Relaxed structures from a DFT study of the etch step CH3Cl(g) → CH3 (on 1 Si) + Cl (on 1 Si) (CH3Cl breaking its C-Cl bond) on bare CoSi2(111), ending in a Si-Co-Si trilayer

They can include metastable forms and reference structures, such as a clean host or a free molecule. Learned potentials proposed many of the starting structures, and made any amorphous part.

A slab (CClCo27H3Si54), relaxed in r2SCAN+rVV10 with the first 27 atoms held:
86
Lattice="11.2586 0 0 -5.6293 9.7502 0 0 0 25" pbc="T T F"
Si 0 0 6
Si 3.753 0 6
Si 7.506 0 6
Si -1.876 3.25 6
Si 1.876 3.25 6
Si 5.629 3.25 6
Si -3.753 6.5 6
Si 0 6.5 6
Si 3.753 6.5 6
Co 0 2.167 6.766
Co 3.753 2.167 6.766
Co 7.506 2.167 6.766
Co -1.876 5.417 6.766
Co 1.876 5.417 6.766
Co 5.629 5.417 6.766
Co -3.753 8.667 6.766
Co 0 8.667 6.766
Co 3.753 8.667 6.766
Si 1.876 1.083 7.532
Si 5.629 1.083 7.532
Si 9.382 1.083 7.532
Si 0 4.333 7.532
Si 3.753 4.333 7.532
Si 7.506 4.333 7.532
Si -1.876 7.583 7.532
Si 1.876 7.583 7.532
Si 5.629 7.583 7.532
Si 0.004 2.158 9.04
Si 3.754 2.166 9.041
Si 7.514 2.166 9.041
Si -1.875 5.409 9.044
Si 1.883 5.409 9.045
Si 5.635 5.414 9.043
Si -3.755 8.667 9.041
Si 0.004 8.67 9.05
Si 3.764 8.668 9.042
Co 1.878 1.081 9.841
Co 5.634 1.087 9.84
Co 9.39 1.081 9.843
Co 0.004 4.321 9.839
Co 3.758 4.33 9.847
Co 7.51 4.33 9.848
Co -1.877 7.583 9.839
Co 1.885 7.583 9.84
Co 5.634 7.58 9.847
Si 3.758 0 10.619
Si 7.51 0 10.622
Si -1.873 3.245 10.638
Si 1.882 3.244 10.635
Si 5.634 3.251 10.641
Si 0.004 6.496 10.59
Si 3.762 6.496 10.635
Si 7.506 6.496 10.637
Si -5.625 9.747 10.641
Si 1.883 1.077 12.136
Si 5.639 1.091 12.133
Si 9.393 1.077 12.138
Si 0.009 4.312 12.134
Si 3.764 4.327 12.142
Si 7.515 4.327 12.142
Si -1.877 7.575 12.138
Si 1.898 7.576 12.139
Si 5.64 7.578 12.142
Co -1.868 3.242 12.936
Co 1.884 3.241 12.932
Co 5.638 3.249 12.942
Co -3.745 6.495 12.937
Co 0.009 6.49 12.87
Co 3.763 6.496 12.934
Co -5.621 9.745 12.94
Co -1.863 9.743 12.912
Co 1.877 9.744 12.917
Si 0.005 8.651 13.54
Si 0.005 2.162 13.596
Si 3.758 2.159 13.582
Si 7.512 2.159 13.586
Si -1.865 5.415 13.57
Si 1.877 5.414 13.568
Si 5.635 5.415 13.597
Si -3.742 8.667 13.59
Si 3.752 8.667 13.589
H 6.242 0.923 16.142
Cl -0.029 8.411 16.313
H 4.487 0.736 16.445
C 5.482 0.401 16.72
H 5.658 0.497 17.787

A slab (CClCo27H3Si54), relaxed in r2SCAN+rVV10 with the first 27 atoms held:
86
Lattice="11.2586 0 0 -5.6293 9.7502 0 0 0 25" pbc="T T F"
Si 0 0 6
Si 3.753 0 6
Si 7.506 0 6
Si -1.876 3.25 6
Si 1.876 3.25 6
Si 5.629 3.25 6
Si -3.753 6.5 6
Si 0 6.5 6
Si 3.753 6.5 6
Co 0 2.167 6.766
Co 3.753 2.167 6.766
Co 7.506 2.167 6.766
Co -1.876 5.417 6.766
Co 1.876 5.417 6.766
Co 5.629 5.417 6.766
Co -3.753 8.667 6.766
Co 0 8.667 6.766
Co 3.753 8.667 6.766
Si 1.876 1.083 7.532
Si 5.629 1.083 7.532
Si 9.382 1.083 7.532
Si 0 4.333 7.532
Si 3.753 4.333 7.532
Si 7.506 4.333 7.532
Si -1.876 7.583 7.532
Si 1.876 7.583 7.532
Si 5.629 7.583 7.532
Si -0.001 2.168 9.037
Si 3.754 2.169 9.043
Si 7.517 2.168 9.041
Si -1.872 5.407 9.042
Si 1.882 5.409 9.041
Si 5.635 5.413 9.042
Si -3.754 8.665 9.043
Si 3.762 8.666 9.041
Si 0.009 8.661 9.05
Co 1.871 1.087 9.837
Co 5.637 1.084 9.841
Co 9.39 1.083 9.843
Co 0.004 4.327 9.843
Co 3.758 4.331 9.848
Co 7.511 4.33 9.848
Co -1.873 7.575 9.841
Co 1.888 7.577 9.841
Co 5.635 7.58 9.848
Si 3.753 -0.001 10.587
Si -1.871 3.247 10.644
Si 1.879 3.25 10.64
Si 5.635 3.252 10.639
Si 0.007 6.496 10.621
Si 3.762 6.495 10.641
Si 7.508 6.494 10.638
Si -5.627 9.748 10.639
Si 1.883 9.746 10.619
Si 1.872 1.086 12.131
Si 5.643 1.088 12.143
Si 9.392 1.079 12.139
Si 0.007 4.326 12.137
Si 3.763 4.328 12.142
Si 7.517 4.327 12.143
Si -1.873 7.568 12.142
Si 1.899 7.569 12.135
Si 5.64 7.576 12.142
Co -1.868 3.244 12.943
Co 1.881 3.246 12.937
Co 5.639 3.245 12.937
Co -3.743 6.494 12.938
Co 0.012 6.501 12.916
Co 3.765 6.492 12.941
Co -5.623 9.747 12.935
Co -1.874 9.748 12.865
Co 1.88 9.739 12.912
Si -0.007 8.668 13.54
Si 0.005 2.164 13.6
Si 3.755 2.158 13.571
Si 7.512 2.157 13.59
Si -1.864 5.416 13.59
Si 1.879 5.415 13.585
Si 5.636 5.413 13.598
Si -3.744 8.668 13.569
Si 3.755 8.665 13.583
H 2.079 8.35 16.213
Cl -0.229 8.832 16.301
H 1.083 6.871 16.377
C 1.237 7.889 16.723
H 1.352 7.933 17.801

A slab (CClCo27H3Si54), relaxed in r2SCAN+rVV10 with the first 27 atoms held:
86
Lattice="11.2586 0 0 -5.6293 9.7502 0 0 0 25" pbc="T T F"
Si 0 0 6
Si 3.753 0 6
Si 7.506 0 6
Si -1.876 3.25 6
Si 1.876 3.25 6
Si 5.629 3.25 6
Si -3.753 6.5 6
Si 0 6.5 6
Si 3.753 6.5 6
Co 0 2.167 6.766
Co 3.753 2.167 6.766
Co 7.506 2.167 6.766
Co -1.876 5.417 6.766
Co 1.876 5.417 6.766
Co 5.629 5.417 6.766
Co -3.753 8.667 6.766
Co 0 8.667 6.766
Co 3.753 8.667 6.766
Si 1.876 1.083 7.532
Si 5.629 1.083 7.532
Si 9.382 1.083 7.532
Si 0 4.333 7.532
Si 3.753 4.333 7.532
Si 7.506 4.333 7.532
Si -1.876 7.583 7.532
Si 1.876 7.583 7.532
Si 5.629 7.583 7.532
Si 0.005 2.158 9.041
Si 3.757 2.164 9.041
Si 7.51 2.161 9.041
Si -1.876 5.413 9.047
Si 1.886 5.415 9.043
Si 5.631 5.417 9.04
Si -3.753 8.668 9.04
Si 0.007 8.667 9.043
Si 3.763 8.666 9.039
Co 1.88 1.081 9.847
Co 5.634 1.081 9.847
Co 9.387 1.078 9.843
Co 0.005 4.328 9.841
Co 3.758 4.331 9.847
Co 7.505 4.329 9.841
Co -1.876 7.584 9.841
Co 1.888 7.585 9.84
Co 5.634 7.583 9.845
Si 3.756 0.001 10.638
Si 7.512 -0.001 10.638
Si -1.875 3.246 10.624
Si 1.883 3.246 10.637
Si 5.631 3.246 10.641
Si -3.75 6.496 10.63
Si 0.005 6.5 10.599
Si 3.76 6.498 10.64
Si -5.625 9.748 10.644
Si 1.885 1.078 12.143
Si 5.639 1.078 12.141
Si 9.394 1.076 12.138
Si 0.013 4.322 12.141
Si 3.763 4.327 12.142
Si 7.507 4.324 12.133
Si -1.869 7.586 12.138
Si 1.897 7.583 12.134
Si 5.642 7.579 12.139
Co -1.871 3.247 12.917
Co 1.883 3.245 12.934
Co 5.635 3.245 12.939
Co -3.738 6.491 12.926
Co 0.012 6.499 12.881
Co 3.765 6.496 12.937
Co -5.62 9.745 12.942
Co -1.87 9.746 12.935
Co 1.888 9.745 12.935
Si 0 2.167 13.593
Si 3.757 2.164 13.596
Si 7.511 2.162 13.579
Si -1.86 5.412 13.561
Si 1.88 5.417 13.572
Si 5.638 5.414 13.591
Si -3.746 8.66 13.593
Si 0.007 8.661 13.573
Si 3.759 8.663 13.596
H 8.628 3.446 16.115
Cl -1.343 5.383 16.481
C -2.283 3.956 17.013
H -1.617 3.318 17.585
H 8.142 4.304 17.615
